Relaxed point defects in Ca2Au9Zn2Sn (C222)

Each is one defect in a periodic cell, named by the atoms that it adds and removes. Nearby atoms may have rearranged, and its site needn't be the most stable one. Unless it was free, the lattice is the bulk crystal's, which may come from another functional.

One Au vacancy (Au35Ca8Sn4Zn8), relaxed in r2SCAN:
55
Lattice="10.7424 0 0 -5.3712 0 -10.0165 5.3712 10.0275 0" pbc="T T T"
Au -0.027 0.04 -10.006
Au 5.305 0.03 -10.003
Zn -0.022 5.011 -9.89
Zn 5.353 4.984 -9.893
Zn 2.677 9.975 -9.855
Zn 8.044 9.999 -9.863
Au 6.776 7.544 -9.467
Au -1.442 2.45 -9.431
Au 3.932 2.458 -9.38
Au 1.404 7.529 -9.431
Ca 1.227 2.492 -7.557
Au -1.406 4.493 -7.563
Ca 4.066 7.539 -7.56
Ca 9.425 7.521 -7.583
Ca 6.607 2.503 -7.468
Au 3.973 4.511 -7.534
Au 1.295 5.518 -7.492
Au 6.651 5.551 -7.506
Au 1.318 9.517 -7.494
Au 6.689 9.504 -7.497
Au -1.368 0.527 -7.397
Au 4.019 0.53 -7.368
Au 1.593 7.546 -5.495
Au 6.913 7.518 -5.483
Au 3.751 2.601 -5.45
Au 9.075 2.668 -5.445
Zn 5.287 9.716 -5.167
Zn 8.103 5.144 -5.123
Zn 2.762 5.181 -5.099
Zn 10.733 9.626 -5.129
Sn 0.096 4.794 -4.982
Sn 2.693 0.01 -4.879
Sn 5.451 4.723 -4.948
Sn 7.952 0.288 -4.841
Au 1.003 2.149 -4.457
Au 4.245 7.302 -4.506
Au 9.598 7.28 -4.509
Au 7.007 4.338 -2.731
Au 1.62 4.35 -2.677
Au 4.256 9.409 -2.653
Au 9.655 9.4 -2.621
Ca 12.275 7.407 -2.455
Ca 4.121 2.384 -2.41
Au 4.293 5.429 -2.362
Au 9.669 5.444 -2.359
Ca 6.884 7.381 -2.427
Au 6.906 0.482 -2.328
Ca 9.461 2.396 -2.328
Au 1.592 0.434 -2.25
Au 6.631 2.614 -0.553
Au 4.092 7.554 -0.567
Au 1.259 2.597 -0.492
Au 9.453 7.55 -0.543
Au 8.021 5.031 -0.073
Au 13.392 5.042 -0.067

One Ca vacancy (Au36Ca7Sn4Zn8), relaxed in r2SCAN:
55
Lattice="10.7424 0 0 -5.3712 0 -10.0165 5.3712 10.0275 0" pbc="T T T"
Zn -2.7 0.037 -9.977
Au 5.323 0.006 -10.009
Au -2.637 5.008 -10.009
Zn 5.386 4.977 -9.977
Au 6.707 7.478 -9.461
Au 1.35 7.564 -9.461
Au -1.332 2.513 -9.435
Au 4.018 2.501 -9.435
Ca 1.343 2.507 -7.573
Ca 4.028 7.521 -7.602
Ca 9.4 7.521 -7.607
Au -1.301 0.523 -7.492
Au 4.04 0.516 -7.491
Au -1.355 4.497 -7.491
Au 3.986 4.491 -7.492
Au 6.699 5.409 -7.548
Au 1.33 5.56 -7.522
Au 6.727 9.481 -7.522
Au 1.357 9.632 -7.548
Au 6.723 7.457 -5.516
Au 1.334 7.584 -5.516
Au -1.324 2.518 -5.445
Au 4.009 2.496 -5.445
Sn -2.69 0.035 -5.054
Sn 5.375 4.979 -5.054
Zn 5.362 0.044 -5.045
Zn 2.688 5.041 -4.972
Zn 8.066 4.97 -5.045
Sn 10.761 5.035 -4.993
Zn 5.368 10.001 -4.972
Sn 8.038 10.006 -4.993
Au 6.714 2.507 -4.644
Au 4.028 7.521 -4.56
Au 1.343 2.507 -4.506
Au 9.4 7.521 -4.548
Au 6.712 0.537 -2.543
Au 6.716 4.476 -2.543
Au 4.016 5.534 -2.536
Au 9.386 5.536 -2.513
Au 4.041 9.508 -2.536
Au 9.413 9.505 -2.513
Au 1.362 0.56 -2.43
Ca 4.019 2.508 -2.393
Ca 9.409 2.506 -2.393
Au 1.324 4.454 -2.43
Ca 6.714 7.524 -2.448
Ca 12.085 7.518 -2.448
Au 6.714 2.507 -0.562
Au 4.028 7.521 -0.584
Au 9.4 7.521 -0.566
Au 1.343 2.507 -0.375
Zn 5.392 5.03 -0.023
Au 8.06 5.018 -0.005
Au 10.739 10.023 -0.005
Zn 13.408 10.011 -0.023
